Relaxed structures: Pm-3m HoHg(110) on F-43m SiC(110)

2 cells of HoHg(110) on 3 of SiC(110), with [1-10] along [1-1-2]; the film is strained by +2.9% and +2.9% in the plane and −2.3% along its normal. The learned potential PET-MAD placed the film on the substrate, for up to three pairs of terminations. DFT then relaxed up to 6 Å on each side of the interface, with the rest of the substrate held and the rest of the film rigid, and the same atoms of each slab alone.

The strained slab of Pm-3m HoHg(110) alone (10 Hg and 10 Ho atoms), relaxed in r2SCAN+rVV10:
20
Lattice="3.0762 4.3503 0 -6.1523 4.3503 0 0 0 24" pbc="T T F"
Ho 1.472 3.539 6.947
Ho -1.604 5.714 6.947
Hg -1.604 2.452 6.964
Hg -4.68 4.627 6.964
Ho -0.067 1.363 9.402
Ho -3.143 3.539 9.402
Hg -0.066 4.626 9.411
Hg -3.142 6.801 9.411
Hg -1.604 2.451 11.954
Ho 1.472 3.538 11.954
Hg -4.68 4.626 11.954
Ho -1.604 5.714 11.954
Ho -0.063 1.36 14.534
Ho -3.14 3.535 14.534
Hg -0.074 4.631 14.538
Hg -3.15 6.806 14.538
Hg -1.609 2.452 17.105
Ho 1.468 3.541 17.061
Hg -4.685 4.628 17.105
Ho -1.608 5.716 17.061
